Relaxed structures from a DFT study of Al on Rh's site at the antiphase boundary on (110) in RhAl (Pm-3m)

They can include metastable forms and reference structures, such as a clean host or a free molecule. Learned potentials proposed many of the starting structures, and made any amorphous part.

A guest at one site (Al67Rh65), relaxed in r2SCAN:
132
Lattice="0 8.4251 0 -8.9361 0 0 -1.4894 0.828 23.3657" pbc="T T T"
Rh -8.933 1.669 0.922
Rh -5.955 1.669 0.92
Rh -2.976 1.669 0.921
Al -7.444 3.775 0.922
Al -4.466 3.775 0.921
Al -1.486 3.775 0.921
Rh -8.933 5.882 0.921
Rh -5.955 5.882 0.921
Rh -2.976 5.882 0.919
Al -7.444 7.987 0.924
Al -4.465 7.988 0.924
Al -1.487 7.988 0.924
Al -7.444 1.668 3.035
Al -4.466 1.668 3.033
Al -1.487 1.668 3.034
Rh -8.934 3.776 3.021
Rh -5.955 3.776 3.021
Rh -2.976 3.777 3.016
Al -7.444 5.883 3.034
Al -4.466 5.884 3.031
Al -1.488 5.884 3.031
Rh -8.933 7.988 3.024
Rh -5.956 7.989 3.023
Rh -2.976 7.988 3.021
Rh -8.935 1.667 5.122
Rh -5.955 1.667 5.122
Rh -2.977 1.666 5.117
Al -7.445 3.772 5.135
Al -4.457 3.773 5.128
Al -1.497 3.773 5.129
Rh -8.936 5.885 5.123
Rh -5.955 5.885 5.123
Rh -2.977 5.886 5.118
Al -7.445 7.991 5.147
Al -4.468 7.989 5.145
Al -1.486 7.989 5.145
Rh -8.952 3.758 7.186
Rh -5.941 3.758 7.186
Rh -2.979 3.761 7.196
Rh -8.935 7.995 7.225
Rh -5.957 7.995 7.225
Rh -2.978 7.984 7.208
Al -7.445 1.659 7.281
Al -4.464 1.66 7.283
Al -1.49 1.66 7.283
Al -7.445 5.886 7.254
Al -4.458 5.874 7.269
Al -1.496 5.873 7.269
Al -7.447 3.794 9.21
Rh -2.975 1.599 9.323
Rh -8.936 5.81 9.292
Rh -5.954 5.809 9.293
Rh -2.976 5.779 9.309
Rh -8.907 1.629 9.383
Rh -5.98 1.629 9.384
Al -4.465 3.716 9.389
Al -1.49 3.715 9.389
Al -7.446 7.928 9.397
Al -4.444 7.915 9.374
Al -1.512 7.914 9.375
Al -7.441 2.406 11.502
Al -2.973 0.485 11.611
Al -2.973 4.603 11.612
Al -8.991 4.733 11.603
Al -5.892 4.734 11.603
Al -9.043 8.741 11.611
Al -5.842 8.741 11.612
Rh -4.577 2.575 11.721
Rh -1.375 2.575 11.723
Rh -7.442 6.768 11.693
Rh -4.416 6.768 11.702
Rh -1.533 6.767 11.703
Al -2.974 2.503 13.707
Rh -7.441 4.536 13.709
Al -8.931 6.713 13.721
Al -5.954 6.714 13.721
Rh -7.442 8.897 13.691
Al -8.974 2.499 13.803
Al -5.91 2.499 13.803
Rh -4.465 4.602 13.795
Rh -1.481 4.602 13.796
Al -2.974 6.708 13.755
Rh -4.455 8.82 13.801
Rh -1.491 8.819 13.802
Al -8.924 4.602 15.847
Al -5.96 4.602 15.846
Rh -7.442 6.714 15.84
Al -8.926 8.813 15.846
Al -5.959 8.813 15.846
Rh -7.442 2.492 15.87
Rh -4.453 2.493 15.897
Rh -1.495 2.493 15.898
Al -2.974 4.601 15.862
Rh -4.471 6.704 15.875
Rh -1.478 6.704 15.876
Al -2.974 8.81 15.869
Al -8.933 2.494 17.968
Al -5.953 2.494 17.968
Al -2.975 2.494 17.983
Rh -7.443 4.603 17.964
Rh -4.466 4.602 17.977
Rh -1.484 4.602 17.977
Al -8.93 6.707 17.961
Al -5.957 6.707 17.961
Al -2.975 6.705 17.966
Rh -7.443 8.814 17.969
Rh -4.466 8.809 17.977
Rh -1.484 8.809 17.978
Rh -7.444 2.496 20.078
Rh -4.467 2.494 20.079
Rh -1.485 2.494 20.08
Al -8.933 4.602 20.073
Al -5.955 4.602 20.073
Al -2.976 4.602 20.075
Rh -7.444 6.707 20.073
Rh -4.466 6.707 20.077
Rh -1.485 6.707 20.077
Al -8.932 8.813 20.075
Al -5.955 8.813 20.074
Al -2.975 8.812 20.075
Al -8.933 2.496 22.184
Al -5.955 2.496 22.184
Al -2.976 2.496 22.183
Rh -7.444 4.604 22.181
Rh -4.466 4.602 22.181
Rh -1.486 4.602 22.182
Al -8.933 6.709 22.181
Al -5.954 6.709 22.181
Al -2.976 6.708 22.181
Rh -7.444 8.814 22.181
Rh -4.465 8.815 22.182
Rh -1.486 8.814 22.182

A guest at one site (Al67Rh65), relaxed in r2SCAN:
132
Lattice="0 8.4251 0 -8.9361 0 0 -1.4894 0.828 23.3657" pbc="T T T"
Rh -8.933 1.666 0.92
Rh -5.955 1.667 0.921
Rh -2.976 1.666 0.92
Al -7.444 3.772 0.925
Al -4.465 3.772 0.924
Al -1.487 3.772 0.924
Rh -8.933 5.878 0.921
Rh -5.955 5.877 0.922
Rh -2.976 5.878 0.921
Al -7.444 7.984 0.925
Al -4.465 7.984 0.925
Al -1.487 7.984 0.924
Al -7.444 1.664 3.031
Al -4.466 1.664 3.03
Al -1.487 1.664 3.03
Rh -8.934 3.771 3.019
Rh -5.955 3.771 3.02
Rh -2.976 3.771 3.018
Al -7.444 5.876 3.033
Al -4.466 5.876 3.033
Al -1.487 5.876 3.033
Rh -8.933 7.983 3.018
Rh -5.955 7.983 3.018
Rh -2.976 7.984 3.018
Rh -8.935 1.662 5.113
Rh -5.955 1.662 5.113
Rh -2.977 1.662 5.111
Al -7.445 3.768 5.14
Al -4.465 3.769 5.141
Al -1.488 3.768 5.14
Rh -8.934 5.874 5.116
Rh -5.956 5.874 5.116
Rh -2.977 5.875 5.114
Al -7.444 7.978 5.138
Al -4.468 7.978 5.136
Al -1.485 7.978 5.136
Rh -8.933 3.761 7.199
Rh -5.957 3.761 7.199
Rh -2.977 3.761 7.198
Rh -8.934 7.966 7.196
Rh -5.956 7.966 7.197
Rh -2.977 7.968 7.189
Al -7.444 1.65 7.25
Al -4.459 1.653 7.258
Al -1.493 1.652 7.259
Al -7.444 5.864 7.276
Al -4.468 5.86 7.271
Al -1.485 5.86 7.271
Rh -8.934 1.597 9.273
Rh -5.951 1.596 9.273
Rh -2.975 1.58 9.298
Rh -8.933 5.796 9.321
Rh -5.953 5.795 9.322
Rh -2.975 5.792 9.305
Al -7.445 3.699 9.377
Al -4.464 3.703 9.385
Al -1.489 3.703 9.384
Al -7.445 7.917 9.374
Al -4.45 7.909 9.351
Al -1.505 7.909 9.351
Al -9.022 0.468 11.488
Al -5.864 0.468 11.489
Al -2.974 0.462 11.61
Al -8.928 4.669 11.612
Al -5.955 4.668 11.613
Al -2.974 4.676 11.601
Rh -7.445 2.521 11.74
Rh -4.461 2.584 11.696
Rh -1.491 2.586 11.696
Rh -4.475 6.803 11.69
Rh -1.477 6.803 11.691
Rh -7.444 6.863 11.775
Al -7.443 8.803 13.647
Al -2.975 2.477 13.729
Al -8.981 2.574 13.733
Al -5.905 2.574 13.732
Al -8.995 6.637 13.745
Al -5.891 6.637 13.744
Al -2.975 6.745 13.725
Rh -7.442 4.611 13.797
Rh -4.435 4.612 13.802
Rh -1.513 4.612 13.803
Rh -4.531 8.82 13.801
Rh -1.415 8.821 13.801
Rh -7.443 2.463 15.846
Rh -7.443 6.751 15.833
Al -2.975 8.817 15.845
Rh -4.464 2.491 15.882
Rh -1.485 2.491 15.882
Al -8.927 4.604 15.867
Al -5.959 4.603 15.867
Al -2.975 4.603 15.872
Rh -4.461 6.712 15.887
Rh -1.489 6.713 15.887
Al -8.959 8.818 15.908
Al -5.926 8.819 15.908
Al -8.926 2.499 17.967
Al -5.96 2.499 17.967
Al -2.975 2.496 17.972
Rh -7.443 4.608 17.985
Rh -4.468 4.6 17.978
Rh -1.483 4.6 17.979
Al -8.927 6.708 17.966
Al -5.96 6.708 17.966
Al -2.975 6.707 17.975
Rh -7.443 8.815 17.976
Rh -4.458 8.813 17.994
Rh -1.493 8.814 17.994
Rh -7.444 2.489 20.082
Rh -4.465 2.496 20.081
Rh -1.486 2.496 20.081
Al -8.93 4.602 20.08
Al -5.957 4.602 20.08
Al -2.976 4.601 20.08
Rh -7.444 6.715 20.085
Rh -4.466 6.704 20.081
Rh -1.486 6.705 20.081
Al -8.933 8.814 20.082
Al -5.955 8.814 20.082
Al -2.976 8.813 20.089
Al -8.933 2.494 22.184
Al -5.955 2.494 22.184
Al -2.976 2.495 22.184
Rh -7.444 4.601 22.184
Rh -4.465 4.6 22.184
Rh -1.486 4.6 22.184
Al -8.933 6.707 22.185
Al -5.955 6.707 22.185
Al -2.976 6.706 22.184
Rh -7.444 8.813 22.19
Rh -4.466 8.813 22.185
Rh -1.486 8.813 22.185

A guest at one site (Al67Rh65), relaxed in r2SCAN:
132
Lattice="0 8.4251 0 -8.9361 0 0 -1.4894 0.828 23.3657" pbc="T T T"
Rh -8.933 1.666 0.923
Rh -5.955 1.666 0.927
Rh -2.977 1.666 0.923
Al -7.444 3.772 0.927
Al -4.465 3.772 0.927
Al -1.487 3.772 0.925
Rh -8.934 5.879 0.922
Rh -5.955 5.879 0.924
Rh -2.976 5.879 0.922
Al -7.444 7.985 0.927
Al -4.465 7.985 0.927
Al -1.487 7.984 0.926
Al -7.445 1.665 3.035
Al -4.466 1.665 3.035
Al -1.487 1.665 3.033
Rh -8.933 3.772 3.019
Rh -5.955 3.773 3.02
Rh -2.976 3.772 3.019
Al -7.444 5.878 3.035
Al -4.466 5.878 3.034
Al -1.487 5.878 3.034
Rh -8.934 7.984 3.019
Rh -5.955 7.985 3.021
Rh -2.976 7.985 3.019
Rh -8.934 1.664 5.114
Rh -5.956 1.664 5.114
Rh -2.977 1.664 5.113
Al -7.445 3.768 5.142
Al -4.467 3.769 5.141
Al -1.487 3.769 5.14
Rh -8.934 5.876 5.115
Rh -5.956 5.876 5.115
Rh -2.977 5.876 5.113
Al -7.445 7.98 5.142
Al -4.466 7.98 5.142
Al -1.487 7.98 5.141
Rh -8.934 3.758 7.197
Rh -5.957 3.758 7.197
Rh -2.977 3.76 7.195
Rh -8.935 7.97 7.197
Rh -5.956 7.97 7.197
Rh -2.977 7.97 7.194
Al -7.444 1.65 7.267
Al -4.466 1.65 7.264
Al -1.486 1.651 7.264
Al -7.444 5.864 7.27
Al -4.465 5.865 7.267
Al -1.487 5.864 7.267
Rh -8.932 1.576 9.298
Rh -5.953 1.577 9.297
Rh -2.975 1.574 9.29
Rh -8.936 5.793 9.302
Rh -5.95 5.793 9.302
Rh -2.975 5.796 9.299
Al -7.445 3.703 9.378
Al -4.464 3.704 9.371
Al -1.491 3.704 9.371
Al -7.445 7.913 9.379
Al -4.467 7.914 9.381
Al -1.488 7.914 9.381
Al -8.929 0.458 11.603
Al -5.956 0.458 11.602
Al -2.974 0.454 11.598
Al -8.932 4.675 11.604
Al -5.953 4.674 11.604
Al -2.974 4.684 11.598
Rh -7.446 2.584 11.672
Rh -4.443 2.585 11.656
Rh -1.511 2.586 11.657
Rh -7.444 6.791 11.695
Rh -4.472 6.799 11.691
Rh -1.48 6.8 11.692
Al -8.993 2.513 13.633
Al -5.895 2.513 13.634
Al -2.975 2.51 13.728
Al -8.923 6.722 13.72
Al -5.963 6.722 13.72
Al -2.976 6.724 13.717
Rh -7.443 4.572 13.838
Rh -4.458 4.618 13.789
Rh -1.49 4.618 13.79
Rh -4.461 8.827 13.793
Rh -1.487 8.827 13.794
Rh -7.442 8.872 13.844
Al -7.444 2.487 15.785
Rh -4.527 2.494 15.879
Rh -1.42 2.494 15.88
Al -2.975 4.574 15.854
Al -8.972 4.663 15.86
Al -5.914 4.662 15.86
Rh -7.442 6.707 15.883
Rh -4.442 6.707 15.885
Rh -1.507 6.706 15.885
Al -8.976 8.75 15.864
Al -5.909 8.75 15.864
Al -2.975 8.844 15.855
Al -8.956 2.494 18.013
Al -5.929 2.495 18.012
Al -2.975 2.494 17.951
Rh -7.444 4.578 17.957
Rh -4.462 4.597 17.983
Rh -1.488 4.597 17.983
Al -8.924 6.706 17.98
Al -5.963 6.706 17.98
Al -2.975 6.705 17.976
Rh -7.444 8.838 17.951
Rh -4.461 8.813 17.985
Rh -1.489 8.813 17.985
Rh -7.443 2.494 20.082
Rh -4.458 2.493 20.093
Rh -1.493 2.493 20.094
Al -8.926 4.603 20.078
Al -5.96 4.603 20.078
Al -2.976 4.6 20.08
Rh -7.444 6.708 20.101
Rh -4.466 6.705 20.082
Rh -1.485 6.705 20.082
Al -8.926 8.81 20.078
Al -5.961 8.81 20.078
Al -2.976 8.811 20.082
Al -8.933 2.494 22.189
Al -5.955 2.494 22.189
Al -2.976 2.493 22.195
Rh -7.444 4.593 22.191
Rh -4.465 4.601 22.185
Rh -1.486 4.601 22.185
Al -8.931 6.706 22.19
Al -5.956 6.706 22.19
Al -2.976 6.706 22.187
Rh -7.444 8.819 22.191
Rh -4.465 8.811 22.185
Rh -1.486 8.811 22.186

A guest at one site (Al67Rh65), relaxed in r2SCAN:
132
Lattice="0 8.4251 0 -8.9361 0 0 -1.4894 0.828 23.3657" pbc="T T T"
Rh -8.942 1.666 0.937
Rh -5.954 1.666 0.928
Rh -2.966 1.666 0.936
Al -7.438 3.774 0.926
Al -4.471 3.775 0.926
Al -1.487 3.774 0.929
Rh -8.932 5.878 0.925
Rh -5.955 5.879 0.935
Rh -2.977 5.879 0.924
Al -7.438 7.982 0.926
Al -4.471 7.982 0.926
Al -1.487 7.981 0.93
Al -7.443 1.664 3.041
Al -4.466 1.664 3.041
Al -1.487 1.664 3.049
Rh -8.933 3.772 3.023
Rh -5.955 3.769 3.026
Rh -2.976 3.772 3.022
Al -7.443 5.877 3.041
Al -4.466 5.877 3.041
Al -1.487 5.876 3.039
Rh -8.933 7.983 3.023
Rh -5.955 7.986 3.026
Rh -2.976 7.983 3.022
Rh -8.933 1.662 5.12
Rh -5.955 1.662 5.121
Rh -2.977 1.662 5.119
Al -7.444 3.767 5.147
Al -4.466 3.767 5.147
Al -1.487 3.766 5.146
Rh -8.935 5.874 5.118
Rh -5.956 5.874 5.12
Rh -2.977 5.874 5.118
Al -7.444 7.979 5.147
Al -4.466 7.979 5.147
Al -1.487 7.978 5.146
Rh -8.934 3.756 7.201
Rh -5.955 3.756 7.202
Rh -2.977 3.756 7.201
Rh -8.935 7.968 7.201
Rh -5.956 7.968 7.202
Rh -2.977 7.968 7.202
Al -7.443 1.649 7.273
Al -4.465 1.649 7.273
Al -1.487 1.648 7.272
Al -7.444 5.861 7.272
Al -4.465 5.861 7.272
Al -1.487 5.861 7.272
Rh -8.932 1.576 9.302
Rh -5.952 1.576 9.302
Rh -2.974 1.576 9.303
Rh -8.933 5.788 9.302
Rh -5.953 5.789 9.303
Rh -2.975 5.788 9.303
Al -7.444 3.699 9.384
Al -4.466 3.699 9.384
Al -1.487 3.699 9.384
Al -7.445 7.911 9.386
Al -4.466 7.911 9.386
Al -1.488 7.91 9.386
Al -8.932 0.461 11.604
Al -5.953 0.461 11.604
Al -2.974 0.461 11.605
Al -8.932 4.675 11.604
Al -5.954 4.675 11.604
Al -2.975 4.674 11.604
Rh -7.445 2.583 11.684
Rh -4.468 2.584 11.684
Rh -1.486 2.585 11.685
Rh -7.445 6.797 11.686
Rh -4.466 6.797 11.688
Rh -1.487 6.796 11.687
Al -8.933 2.512 13.715
Al -5.955 2.512 13.715
Al -2.976 2.512 13.706
Al -8.932 6.724 13.716
Al -5.956 6.724 13.716
Al -2.975 6.724 13.718
Rh -7.442 4.614 13.787
Rh -4.464 4.618 13.789
Rh -1.485 4.618 13.79
Rh -7.443 8.831 13.788
Rh -4.464 8.828 13.79
Rh -1.485 8.828 13.79
Al -8.927 4.609 15.847
Al -5.959 4.609 15.847
Al -2.975 4.61 15.844
Al -8.928 8.816 15.848
Al -5.959 8.816 15.847
Al -2.975 8.815 15.844
Rh -7.443 2.498 15.869
Rh -4.454 2.498 15.859
Rh -1.497 2.498 15.86
Rh -7.442 6.71 15.869
Rh -4.465 6.711 15.874
Rh -1.484 6.711 15.875
Al -8.974 2.496 17.897
Al -5.914 2.495 17.897
Al -2.975 2.496 17.97
Rh -7.443 4.568 18.007
Rh -4.461 4.605 17.97
Rh -1.49 4.605 17.971
Al -8.922 6.708 17.951
Al -5.965 6.708 17.951
Al -2.976 6.709 17.952
Rh -7.443 8.845 18.007
Rh -4.461 8.81 17.971
Rh -1.49 8.811 17.971
Al -7.444 2.493 20.06
Rh -4.522 2.494 20.075
Rh -1.429 2.494 20.076
Al -2.976 4.573 20.073
Al -8.97 4.657 20.074
Al -5.917 4.657 20.074
Rh -7.444 6.706 20.076
Rh -4.445 6.707 20.077
Rh -1.507 6.707 20.077
Al -8.97 8.757 20.074
Al -5.917 8.757 20.074
Al -2.976 8.841 20.073
Al -8.968 2.494 22.239
Al -5.919 2.494 22.239
Al -2.976 2.494 22.17
Rh -7.444 4.573 22.154
Rh -4.461 4.603 22.187
Rh -1.49 4.602 22.187
Al -8.923 6.707 22.193
Al -5.965 6.707 22.194
Al -2.976 6.706 22.191
Rh -7.444 8.841 22.153
Rh -4.461 8.81 22.187
Rh -1.49 8.81 22.187

A guest at one site (Al67Rh65), relaxed in r2SCAN:
132
Lattice="0 8.4251 0 -8.9361 0 0 -1.4894 0.828 23.3657" pbc="T T T"
Rh -5.955 1.637 0.89
Rh -8.937 1.669 0.925
Rh -2.972 1.669 0.924
Al -7.433 3.772 0.934
Al -4.476 3.772 0.934
Al -1.486 3.772 0.933
Rh -8.937 5.876 0.925
Rh -5.955 5.909 0.889
Rh -2.972 5.876 0.925
Al -1.487 7.984 0.913
Al -7.482 7.985 0.984
Al -4.427 7.985 0.984
Al -7.438 1.667 3.036
Al -4.47 1.667 3.036
Al -1.487 1.667 3.04
Rh -8.932 3.771 3.024
Rh -5.955 3.772 3.031
Rh -2.977 3.771 3.023
Al -7.438 5.874 3.036
Al -4.471 5.874 3.036
Al -1.487 5.873 3.04
Rh -8.943 7.984 3.037
Rh -5.955 7.984 3.028
Rh -2.965 7.984 3.037
Rh -8.934 1.663 5.12
Rh -5.955 1.66 5.122
Rh -2.977 1.663 5.119
Al -1.487 3.767 5.149
Rh -8.934 5.874 5.12
Rh -5.956 5.877 5.122
Rh -2.977 5.874 5.119
Al -7.443 3.767 5.151
Al -4.467 3.767 5.151
Al -7.444 7.979 5.152
Al -4.466 7.979 5.152
Al -1.487 7.979 5.16
Rh -8.935 3.756 7.203
Rh -5.956 3.756 7.205
Rh -2.977 3.756 7.204
Rh -8.933 7.969 7.205
Rh -5.955 7.969 7.207
Rh -2.978 7.969 7.205
Al -7.443 1.649 7.275
Al -4.465 1.649 7.275
Al -1.487 1.649 7.274
Al -7.443 5.861 7.275
Al -4.465 5.861 7.274
Al -1.487 5.861 7.274
Rh -8.932 1.576 9.305
Rh -5.953 1.576 9.305
Rh -2.974 1.576 9.306
Rh -8.932 5.788 9.305
Rh -5.953 5.788 9.306
Rh -2.975 5.788 9.306
Al -7.445 3.698 9.388
Al -4.466 3.698 9.388
Al -1.487 3.699 9.388
Al -7.444 7.911 9.39
Al -4.466 7.911 9.39
Al -1.488 7.911 9.388
Al -8.932 0.461 11.605
Al -5.954 0.461 11.605
Al -2.974 0.462 11.606
Al -8.932 4.674 11.606
Al -5.953 4.674 11.607
Al -2.975 4.674 11.607
Rh -7.445 2.584 11.689
Rh -4.466 2.584 11.69
Rh -1.487 2.584 11.689
Rh -7.445 6.796 11.689
Rh -4.466 6.797 11.69
Rh -1.488 6.796 11.689
Al -8.933 2.511 13.72
Al -5.955 2.511 13.72
Al -2.975 2.511 13.72
Al -8.933 6.723 13.72
Al -5.955 6.723 13.72
Al -2.975 6.723 13.72
Rh -7.442 4.616 13.79
Rh -4.464 4.617 13.791
Rh -1.485 4.616 13.791
Rh -7.443 8.829 13.788
Rh -4.465 8.829 13.789
Rh -1.484 8.829 13.789
Al -8.932 4.606 15.844
Al -5.955 4.606 15.843
Al -2.975 4.606 15.845
Al -8.932 8.818 15.843
Al -5.955 8.818 15.842
Al -2.975 8.819 15.834
Rh -7.443 2.495 15.873
Rh -4.464 2.498 15.875
Rh -1.485 2.499 15.875
Rh -7.443 6.712 15.873
Rh -4.464 6.71 15.875
Rh -1.485 6.71 15.875
Al -8.927 2.498 17.959
Al -5.96 2.498 17.958
Al -2.975 2.499 17.955
Rh -7.443 4.601 17.964
Rh -4.466 4.601 17.971
Rh -1.485 4.601 17.971
Al -8.928 6.705 17.959
Al -5.96 6.706 17.958
Al -2.975 6.705 17.955
Rh -7.444 8.813 17.966
Rh -4.455 8.814 17.957
Rh -1.497 8.814 17.958
Al -8.971 8.813 20.011
Al -5.917 8.813 20.011
Rh -7.444 2.463 20.105
Rh -4.461 2.497 20.07
Rh -1.491 2.497 20.07
Al -8.922 4.6 20.06
Al -5.965 4.6 20.061
Al -2.976 4.601 20.062
Rh -7.444 6.736 20.104
Rh -4.461 6.703 20.07
Rh -1.49 6.704 20.07
Al -2.975 8.813 20.082
Al -8.97 2.55 22.18
Al -2.976 2.467 22.18
Al -5.917 2.55 22.18
Rh -7.444 4.6 22.18
Rh -4.445 4.6 22.18
Rh -1.507 4.6 22.18
Al -8.97 6.65 22.18
Al -5.917 6.65 22.18
Al -2.976 6.733 22.18
Al -7.444 8.813 22.18
Rh -4.522 8.813 22.18
Rh -1.429 8.813 22.181
